Relaxed crystal structures

Zn3S2Cl2 (Pmmm), relaxed in r2SCAN:
{"group": "Pmmm", "cell": {"a": 9.304, "b": 9.226, "c": 3.794}, "sites": [["Zn", "2i", 0.1718, 0, 0], ["Zn", "2p", 0.5, 0.1703, 0.5], ["Zn", "2n", 0, 0.3298, 0.5], ["S", "2m", 0, 0.1888, 0], ["S", "2j", 0.3125, 0, 0.5], ["Cl", "2o", 0.5, 0.3086, 0], ["Cl", "2l", 0.1832, 0.5, 0.5]]}

Zn3S2Cl2 (C2), relaxed in r2SCAN:
{"group": "C2", "cell": {"a": 12.147, "b": 5.318, "c": 10.688, "beta": 116.84}, "sites": [["Zn", "2a", 0, 0, 0], ["Zn", "4c", -0.0102, 0.5301, 0.2633], ["Zn", "4c", 0.2647, -0.0055, 0.3839], ["Zn", "2b", 0, 0.0528, 0.5], ["Cl", "4c", 0.8795, 0.7574, 0.06], ["Cl", "4c", 0.1195, 0.262, 0.1859], ["S", "4c", 0.8669, 0.254, 0.2978], ["S", "4c", 0.1261, 0.7799, 0.4398]]}

Zn3S2F2 (I-4m2), relaxed in r2SCAN:
{"group": "I-4m2", "cell": {"a": 3.91, "c": 30.84}, "sites": [["Zn", "2a", 0, 0, 0], ["Zn", "4e", 0, 0, 0.4154], ["Zn", "4e", 0, 0, 0.1664], ["Zn", "2c", 0, 0.5, 0.25], ["S", "4f", 0, 0.5, 0.0423], ["S", "4f", 0, 0.5, 0.8734], ["F", "4f", 0, 0.5, 0.1838], ["F", "4e", 0, 0, 0.2347]]}

Zn3S2F2 (I-4m2), relaxed in r2SCAN:
{"group": "I-4m2", "cell": {"a": 3.951, "c": 30.252}, "sites": [["Zn", "4f", 0, 0.5, 0.0425], ["Zn", "4f", 0, 0.5, 0.8756], ["Zn", "4e", 0, 0, 0.2106], ["S", "2a", 0, 0, 0], ["S", "4e", 0, 0, 0.4152], ["S", "2c", 0, 0.5, 0.25], ["F", "4e", 0, 0, 0.1429], ["F", "4f", 0, 0.5, 0.8079]]}

Zn3S2Cl2 (Pm), relaxed in r2SCAN:
{"group": "Pm", "cell": {"a": 6.639, "b": 3.786, "c": 12.559, "beta": 99}, "sites": [["Zn", "1b", 0.625, 0.5, 0.875], ["Zn", "1b", 0.3677, 0.5, 0.1271], ["Zn", "1a", 0.6356, 0, 0.4001], ["Zn", "1b", 0.1375, 0.5, 0.387], ["Zn", "1a", 0.362, 0, 0.642], ["Zn", "1b", 0.8936, 0.5, 0.6405], ["Cl", "1a", 0.7911, 0, 0.9487], ["Cl", "1b", 0.3197, 0.5, 0.9491], ["Cl", "1a", 0.5613, 0, 0.1949], ["Cl", "1b", 0.078, 0.5, 0.1975], ["S", "1a", 0.3182, 0, 0.4467], ["S", "1b", 0.8207, 0.5, 0.4416], ["S", "1a", 0.06, 0, 0.702], ["S", "1b", 0.5625, 0.5, 0.6919]]}

Zn3S2Cl2 (Cm), relaxed in r2SCAN:
{"group": "Cm", "cell": {"a": 13.922, "b": 3.811, "c": 12.637, "beta": 109.09}, "sites": [["Zn", "2a", 0, 0, 0], ["Zn", "2a", 0.2492, 0, 0.9637], ["Zn", "2a", 0.4496, 0, 0.2281], ["Zn", "2a", 0.7194, 0, 0.2166], ["Zn", "2a", 0.0804, 0, 0.4141], ["Zn", "2a", 0.9456, 0, 0.6232], ["S", "2a", 0.172, 0, 0.1016], ["S", "2a", 0.4241, 0, 0.0389], ["S", "2a", 0.6267, 0, 0.3414], ["S", "2a", 0.896, 0, 0.2976], ["Cl", "2a", 0.6976, 0, 0.8576], ["Cl", "2a", 0.1004, 0, 0.5992], ["Cl", "2a", -0.0456, 0, 0.8054], ["Cl", "2a", 0.3585, 0, 0.5445]]}

Zn3S2F2 (Cm), relaxed in r2SCAN:
{"group": "Cm", "cell": {"a": 13.837, "b": 3.861, "c": 11.328, "beta": 95.48}, "sites": [["Zn", "2a", 0, 0, 0], ["Zn", "2a", 0.7269, 0, 0.9534], ["Zn", "2a", 0.6365, 0, 0.2442], ["Zn", "2a", 0.3561, 0, 0.2152], ["Zn", "2a", 0.0665, 0, 0.4259], ["Zn", "2a", 0.1204, 0, 0.7572], ["S", "2a", 0.8598, 0, 0.0944], ["S", "2a", 0.5862, 0, 0.0459], ["S", "2a", 0.494, 0, 0.3545], ["S", "2a", 0.2157, 0, 0.3157], ["F", "2a", 0.2337, 0, 0.8951], ["F", "2a", 0.6565, 0, 0.7779], ["F", "2a", -0.0002, 0, 0.8285], ["F", "2a", 0.1107, 0, 0.5888]]}

Zn3S2F2 (I-4m2), relaxed in PBE:
{"group": "I-4m2", "cell": {"a": 3.95, "c": 31.413}, "sites": [["Zn", "2a", 0, 0, 0], ["Zn", "4e", 0, 0, 0.416], ["Zn", "4e", 0, 0, 0.1652], ["Zn", "2c", 0, 0.5, 0.25], ["S", "4f", 0, 0.5, 0.042], ["S", "4f", 0, 0.5, 0.8743], ["F", "4f", 0, 0.5, 0.1835], ["F", "4e", 0, 0, 0.2339]]}
